Relaxed point defects in AgSbS2 (C2/c)

Each is one defect in a periodic cell, named by the atoms that it adds and removes. Nearby atoms may have rearranged, and its site needn't be the most stable one. Unless it was free, the lattice is the bulk crystal's, which may come from another functional.

Pd in place of one Ag atom (Ag19PdS40Sb20, charge +1), loosely relaxed in r2SCAN+rVV10:
80
Lattice="-12.74 0 0.0147 -6.37 11.162 0.0074 2.0856 0 -13.0693" pbc="T T T"
Ag -4.291 2.204 -12.998
Ag -10.606 4.497 -13.027
Ag -4.304 6.599 -13.025
S -12.275 10.42 -12.056
S 0.593 1.323 -11.983
S -5.882 3.663 -11.966
S -12.246 5.885 -11.976
S -5.952 8.032 -12.017
Sb -14.186 8.861 -11.698
Sb -7.735 2.092 -11.399
Sb -1.315 4.306 -11.43
Sb -7.813 6.532 -11.406
Sb -7.686 10.965 -11.409
S -15.932 10.567 -11.133
S -2.876 1.538 -10.476
S -9.321 3.803 -10.457
S -2.911 6.019 -10.53
S -9.322 8.328 -10.455
Ag -4.732 8.972 -9.887
Ag -4.849 4.42 -9.753
Ag -11.25 11.084 -9.786
Ag -11.2 2.11 -9.747
Ag -11.388 6.851 -9.746
S -13.311 8.529 -9.301
S -6.703 1.688 -9.064
S -13.087 3.791 -9.127
S -6.784 6.074 -9.13
S -6.711 10.505 -9.109
Sb -14.672 6.698 -8.276
Sb -1.909 2.072 -8.177
Sb -8.392 4.39 -8.182
Sb -8.335 8.826 -8.168
Sb -8.151 0.12 -7.758
S -10.208 5.987 -7.653
S -3.812 8.164 -7.703
S -3.689 3.696 -7.618
S -10.141 1.527 -7.505
S -10.104 10.46 -7.549
Ag -5.356 6.698 -6.61
Ag -11.733 4.535 -6.531
Ag -11.669 9.003 -6.489
Ag -17.998 11.102 -6.479
Ag -5.24 2.337 -6.431
S -6.946 0.894 -5.551
S -6.805 9.584 -5.465
S -13.202 3.009 -5.427
S -6.841 5.248 -5.407
S -13.226 7.548 -5.429
Sb -2.329 4.501 -4.867
Sb -15.102 9.033 -4.864
Sb -8.804 2.56 -4.833
Sb -8.693 6.788 -4.83
Sb -2.121 0.018 -4.707
S -10.295 0.754 -3.969
S -3.798 2.704 -3.855
S -10.275 5.066 -3.868
S -3.843 7.261 -3.949
S -10.173 9.558 -3.889
Ag -5.679 4.444 -3.317
Ag -12.217 6.756 -3.264
Ag -5.755 8.815 -3.325
Ag -12.226 2.369 -3.205
Ag -12.124 11.053 -3.184
S -7.692 2.864 -2.586
S -14.078 5.039 -2.553
S -14.16 9.663 -2.595
S -7.727 7.294 -2.535
S -1.183 0.641 -2.196
Sb -9.342 0.254 -1.672
Sb -9.252 4.59 -1.552
Sb -15.624 6.768 -1.586
Sb -2.91 2.366 -1.452
Sb -9.278 8.979 -1.494
S -17.571 9.806 -1.217
S -4.751 5.249 -1.089
S -11.186 7.469 -1.059
S -4.763 0.798 -1.007
S -11.091 3.043 -0.997
Pd -6.389 11.101 -0.101
Ag -12.756 8.953 -0.006

Pd in place of one Ag atom (Ag19PdS40Sb20, charge +3), loosely relaxed in r2SCAN+rVV10:
80
Lattice="-12.74 0 0.0147 -6.37 11.162 0.0074 2.0856 0 -13.0693" pbc="T T T"
Ag -4.26 2.12 -13.057
Ag -10.589 4.561 -12.973
Pd -10.623 0.056 -12.948
S -5.896 8.155 -12.053
S -5.812 3.631 -12.013
S -12.292 5.965 -11.994
S -12.246 10.439 -11.953
S 0.556 1.353 -11.834
Sb -7.708 2.122 -11.513
Sb -7.735 6.578 -11.528
Sb -14.106 8.866 -11.547
Sb -1.406 4.453 -11.439
Sb -7.679 10.911 -11.365
S -15.872 10.526 -10.827
S -9.288 3.866 -10.548
S -2.989 6.167 -10.499
S -9.307 8.26 -10.47
S -2.844 1.515 -10.449
Ag -4.795 8.657 -9.878
Ag -4.789 4.34 -9.805
Ag -11.374 6.773 -9.771
Ag -4.84 0.066 -9.715
Ag -11.265 2.343 -9.741
S -6.714 6.076 -9.214
S -6.806 1.656 -9.139
S -13.163 3.944 -9.062
S -13.251 8.483 -9.14
S -6.682 10.332 -9.09
Sb -8.349 4.406 -8.254
Sb -8.475 0.078 -8.199
Sb -1.9 2.138 -8.192
Sb -14.748 6.694 -8.179
Sb -8.202 8.532 -8.215
S -10.192 5.968 -7.672
S -10.222 1.68 -7.552
S -3.774 3.61 -7.61
S -3.87 8.207 -7.628
S -10.071 10.172 -7.516
Ag 0.951 0.086 -6.676
Ag -11.746 8.691 -6.612
Ag -5.341 2.17 -6.535
Ag -11.682 4.468 -6.511
Ag -5.269 6.68 -6.407
S -6.985 0.707 -5.599
S -6.843 9.641 -5.563
S -6.78 5.129 -5.364
S -13.334 7.421 -5.368
S -13.175 2.99 -5.338
Sb -8.853 11.04 -5.345
Sb -8.722 2.366 -4.887
Sb -2.324 4.45 -4.771
Sb -8.597 6.725 -4.843
Sb -15.09 9.071 -4.847
S -10.305 9.491 -4.022
S -10.339 0.687 -3.941
S -10.241 5.084 -3.898
S -3.973 7.392 -3.931
S -3.69 2.608 -3.771
Ag -5.798 0.032 -3.329
Ag -5.844 9.198 -3.297
Ag -5.627 4.266 -3.25
Ag -12.162 6.746 -3.216
Ag -12.226 2.35 -3.137
S -7.685 2.777 -2.598
S -7.681 7.408 -2.575
S -14.141 9.641 -2.564
S -14.101 5.113 -2.494
S -1.027 0.646 -1.934
Sb -9.296 9.156 -1.691
Sb -9.35 0.215 -1.649
Sb -9.185 4.584 -1.632
Sb -15.706 6.83 -1.623
Sb -2.833 2.285 -1.363
S -11.136 7.601 -1.064
S -17.61 9.832 -1.062
S -4.719 0.695 -1.041
S -11.077 3.13 -1.017
S -4.777 5.258 -1.037
Ag -6.468 6.734 -0.193
Ag -12.726 9.064 -0.018

Pd in place of one Ag atom (Ag19PdS40Sb20, charge -1), loosely relaxed in r2SCAN+rVV10:
80
Lattice="-12.74 0 0.0147 -6.37 11.162 0.0074 2.0856 0 -13.0693" pbc="T T T"
Ag -10.667 4.474 -12.983
Ag -4.286 6.648 -13.034
Ag -10.641 8.916 -13.042
Ag -4.244 11.015 -13.024
S 0.452 1.297 -12.181
S -5.885 3.656 -11.954
S -12.237 6.039 -12.025
S -5.889 8.064 -11.97
S -12.215 10.345 -11.953
Sb -7.714 2.066 -11.412
Sb -1.144 4.284 -11.393
Sb -7.715 6.497 -11.394
Sb -14.067 8.8 -11.359
Sb -7.759 10.969 -11.429
Pd -11.632 2.935 -10.661
S -2.831 1.621 -10.468
S -2.863 6.1 -10.461
S -9.341 3.711 -10.415
S -9.254 8.242 -10.443
S -15.622 10.549 -10.423
Ag -4.745 4.429 -9.817
Ag -11.196 6.607 -9.768
Ag -4.787 8.859 -9.829
Ag -11.149 11.118 -9.795
S -6.709 10.518 -9.155
S -6.7 1.606 -9.12
S -6.747 5.988 -9.111
S -13.095 8.294 -9.076
S -13.073 3.896 -8.975
Sb -1.872 2.092 -8.155
Sb -8.337 4.263 -8.155
Sb -14.714 6.579 -8.162
Sb -8.254 8.788 -8.17
Sb -14.641 11.069 -8.107
S -3.726 3.64 -7.627
S -10.128 5.871 -7.601
S -3.779 8.178 -7.599
S -10.103 10.338 -7.631
S -10.056 1.492 -7.526
Ag -11.693 0.051 -6.565
Ag -5.315 2.265 -6.501
Ag -11.719 4.453 -6.513
Ag -5.353 6.739 -6.529
Ag -11.678 8.926 -6.522
S -6.902 9.789 -5.478
S -6.889 0.813 -5.449
S -13.271 3.023 -5.382
S -6.9 5.291 -5.432
S -13.246 7.512 -5.408
Sb -8.779 2.334 -4.953
Sb -2.373 0.177 -4.9
Sb -2.382 4.578 -4.867
Sb -8.742 6.837 -4.884
Sb -15.08 9.075 -4.878
S -3.915 7.355 -3.969
S -10.305 0.618 -3.912
S -3.943 2.858 -3.926
S -10.29 5.109 -3.917
S -10.29 9.601 -3.929
Ag -5.837 0.095 -3.266
Ag -5.863 4.521 -3.266
Ag -5.835 9.019 -3.32
Ag -12.193 2.303 -3.209
Ag -12.216 6.759 -3.231
S -1.399 0.642 -2.604
S -7.77 2.851 -2.577
S -14.147 5.113 -2.564
S -7.756 7.372 -2.598
S -14.119 9.596 -2.57
Sb -9.322 0.138 -1.612
Sb -2.943 2.343 -1.569
Sb -9.295 4.587 -1.624
Sb -15.717 6.841 -1.626
Sb -9.319 9.082 -1.629
S -4.808 0.797 -1.062
S -4.795 5.266 -1.1
S -11.138 7.509 -1.073
S -17.488 9.676 -1.095
S -11.154 3.069 -1.042
Ag -6.395 2.244 -0.007

Pd in place of one Ag atom (Ag19PdS40Sb20, atomic moments summing to 0.8 μB), relaxed in r2SCAN+rVV10:
80
Lattice="-12.74 0 0.0147 -6.37 11.162 0.0074 2.0856 0 -13.0693" pbc="T T T"
Ag -4.274 2.268 -13.056
Ag -10.639 4.523 -13.053
S 0.526 1.374 -11.99
S -5.847 3.708 -11.963
S -5.902 8.06 -11.995
S -12.251 10.345 -12.016
S -12.253 5.893 -11.931
Sb -7.703 2.14 -11.487
Sb -14.124 8.804 -11.539
Sb -1.353 4.344 -11.404
Sb -7.745 6.532 -11.398
Sb -7.695 10.993 -11.415
S -15.774 10.558 -10.744
S -2.899 1.55 -10.467
S -9.278 3.82 -10.479
S -2.93 6.059 -10.477
S -9.292 8.296 -10.449
Ag -11.282 2.268 -9.808
Ag -4.825 8.854 -9.825
Ag -11.238 11.069 -9.779
Ag -4.831 4.4 -9.731
Ag -11.268 6.712 -9.723
S -6.78 1.583 -9.162
S -13.186 8.392 -9.172
S -13.157 3.858 -9.083
S -6.76 6.057 -9.11
S -6.727 10.498 -9.111
Sb -14.816 11.087 -8.32
Sb -1.934 2.065 -8.175
Sb -8.322 4.319 -8.176
Sb -14.685 6.636 -8.185
Sb -8.324 8.814 -8.156
S -10.209 1.499 -7.655
S -3.772 3.61 -7.591
S -10.142 5.894 -7.619
S -3.796 8.161 -7.643
S -10.102 10.437 -7.573
Ag -5.325 2.145 -6.535
Ag -11.691 4.464 -6.502
Ag -5.33 6.698 -6.549
Ag -11.698 9.015 -6.52
Ag -5.326 11.159 -6.53
S -6.922 0.726 -5.48
S -13.252 7.552 -5.461
S -13.228 3.003 -5.41
S -6.878 5.265 -5.435
S -6.818 9.662 -5.399
Sb -8.701 2.35 -4.899
Sb -2.339 4.528 -4.868
Sb -8.698 6.838 -4.877
Sb -15.089 9.097 -4.877
Sb -2.21 0.078 -4.735
S -3.866 7.305 -3.969
S -10.296 0.666 -3.942
S -3.837 2.772 -3.881
S -10.264 5.103 -3.942
S -10.242 9.577 -3.891
Ag -5.783 0.095 -3.276
Ag -5.755 4.449 -3.331
Ag -12.19 6.764 -3.323
Ag -12.199 2.31 -3.228
Ag -5.743 8.896 -3.249
S -7.732 2.864 -2.606
S -14.093 5.106 -2.577
S -7.746 7.342 -2.575
S -14.123 9.613 -2.587
S -1.249 0.604 -2.31
Sb -9.277 4.63 -1.654
Sb -9.328 0.168 -1.639
Sb -15.671 6.82 -1.647
Sb -9.322 9.021 -1.565
Sb -2.897 2.358 -1.515
S -11.12 3.101 -1.058
S -4.769 5.267 -1.122
S -11.177 7.452 -1.088
S -17.548 9.787 -1.065
S -4.771 0.818 -1.039
Pd -12.737 0 0.012
Ag -6.381 6.642 -0.004
Ag -12.751 8.89 0.004

Pd in place of one Ag atom (Ag19PdS40Sb20, charge +2, atomic moments summing to 0.8 μB), loosely relaxed in r2SCAN+rVV10:
80
Lattice="-12.74 0 0.0147 -6.37 11.162 0.0074 2.0856 0 -13.0693" pbc="T T T"
Ag -4.265 2.126 -13.054
Ag -10.59 4.557 -13
Pd -10.627 0.054 -12.94
S -5.906 8.153 -12.063
S -5.815 3.635 -12.008
S -12.282 5.942 -11.984
S -12.246 10.439 -11.958
S 0.556 1.354 -11.824
Sb -14.115 8.867 -11.558
Sb -7.716 2.128 -11.519
Sb -1.402 4.427 -11.453
Sb -7.738 6.577 -11.54
Sb -7.677 10.911 -11.366
S -15.861 10.54 -10.829
S -9.282 3.863 -10.534
S -2.968 6.152 -10.497
S -9.306 8.263 -10.476
S -2.848 1.515 -10.446
Ag -4.788 8.701 -9.876
Ag -4.785 4.35 -9.807
Ag -11.372 6.77 -9.758
Ag -4.842 0.062 -9.717
Ag -11.253 2.345 -9.727
S -6.718 6.081 -9.22
S -6.804 1.652 -9.137
S -13.16 3.934 -9.082
S -13.249 8.481 -9.149
S -6.703 10.361 -9.088
Sb -8.45 0.067 -8.17
Sb -1.895 2.145 -8.187
Sb -8.333 4.399 -8.245
Sb -14.734 6.683 -8.182
Sb -8.194 8.541 -8.226
S -10.182 5.953 -7.668
S -3.77 3.621 -7.614
S -3.854 8.191 -7.626
S -10.216 1.65 -7.543
S -10.081 10.171 -7.52
Ag 0.963 0.068 -6.643
Ag -11.758 8.695 -6.616
Ag -5.337 2.187 -6.533
Ag -11.677 4.472 -6.499
Ag -5.274 6.672 -6.432
S -6.988 0.719 -5.614
S -6.867 9.644 -5.563
S -6.789 5.153 -5.367
S -13.334 7.418 -5.366
Sb -8.864 11.052 -5.356
S -13.188 3.004 -5.345
Sb -8.737 2.378 -4.89
Sb -8.61 6.745 -4.854
Sb -2.334 4.464 -4.771
Sb -15.097 9.063 -4.844
S -10.31 9.502 -4.022
S -10.329 0.675 -3.94
S -10.234 5.088 -3.895
S -3.962 7.386 -3.911
S -3.691 2.613 -3.765
Ag -5.806 0.036 -3.336
Ag -5.619 4.277 -3.264
Ag -5.838 9.156 -3.305
Ag -12.166 6.739 -3.215
Ag -12.248 2.314 -3.144
S -7.682 2.785 -2.609
S -7.698 7.406 -2.585
S -14.14 9.645 -2.561
S -14.112 5.114 -2.498
S -1.047 0.628 -1.924
Sb -9.297 9.145 -1.684
Sb -9.35 0.216 -1.646
Sb -9.176 4.592 -1.632
Sb -15.697 6.843 -1.602
Sb -2.836 2.285 -1.355
S -11.14 7.588 -1.062
S -17.609 9.84 -1.064
S -4.732 0.698 -1.04
S -11.062 3.131 -1.021
S -4.773 5.269 -1.047
Ag -6.448 6.735 -0.164
Ag -12.725 9.057 -0.017
